Relaxed crystal structures

Y3ThP4 (Cmmm), relaxed in r2SCAN+rVV10:
{"group": "Cmmm", "cell": {"a": 8.076, "b": 11.423, "c": 4.049}, "sites": [["Y", "2a", 0, 0, 0], ["Y", "4f", 0.25, 0.25, 0.5], ["Th", "2b", 0.5, 0, 0], ["P", "4h", 0.2454, 0, 0.5], ["P", "4i", 0, 0.2482, 0]]}

ThSc3Sb4 (Cmmm), relaxed in r2SCAN+rVV10:
{"group": "Cmmm", "cell": {"a": 8.473, "b": 12.012, "c": 4.258}, "sites": [["Sc", "2a", 0, 0, 0], ["Sc", "4f", 0.25, 0.25, 0.5], ["Th", "2b", 0.5, 0, 0], ["Sb", "4h", 0.2325, 0, 0.5], ["Sb", "4i", 0, 0.2417, 0]]}

ScAs (Fm-3m), relaxed in r2SCAN+rVV10:
{"group": "Fm-3m", "cell": {"a": 5.458}, "sites": [["Sc", "4a", 0, 0, 0], ["As", "4b", 0.5, 0.5, 0.5]]}

YSc3P4 (Cmmm), relaxed in r2SCAN+rVV10:
{"group": "Cmmm", "cell": {"a": 7.637, "b": 10.8, "c": 3.821}, "sites": [["Sc", "2a", 0, 0, 0], ["Sc", "4f", 0.25, 0.25, 0.5], ["Y", "2b", 0.5, 0, 0], ["P", "4h", 0.2394, 0, 0.5], ["P", "4i", 0, 0.2447, 0]]}

ThSc3P4 (Cmmm), relaxed in r2SCAN+rVV10:
{"group": "Cmmm", "cell": {"a": 7.724, "b": 10.928, "c": 3.881}, "sites": [["Sc", "2a", 0, 0, 0], ["Sc", "4f", 0.25, 0.25, 0.5], ["Th", "2b", 0.5, 0, 0], ["P", "4h", 0.2328, 0, 0.5], ["P", "4i", 0, 0.242, 0]]}

ThSc3As4 (Cmmm), relaxed in r2SCAN+rVV10:
{"group": "Cmmm", "cell": {"a": 7.934, "b": 11.226, "c": 3.987}, "sites": [["Sc", "2a", 0, 0, 0], ["Sc", "4f", 0.25, 0.25, 0.5], ["Th", "2b", 0.5, 0, 0], ["As", "4h", 0.2327, 0, 0.5], ["As", "4i", 0, 0.2419, 0]]}

Y3ThAs4 (Cmmm), relaxed in r2SCAN+rVV10:
{"group": "Cmmm", "cell": {"a": 8.27, "b": 11.7, "c": 4.148}, "sites": [["Y", "2a", 0, 0, 0], ["Y", "4f", 0.25, 0.25, 0.5], ["Th", "2b", 0.5, 0, 0], ["As", "4h", 0.2449, 0, 0.5], ["As", "4i", 0, 0.2479, 0]]}
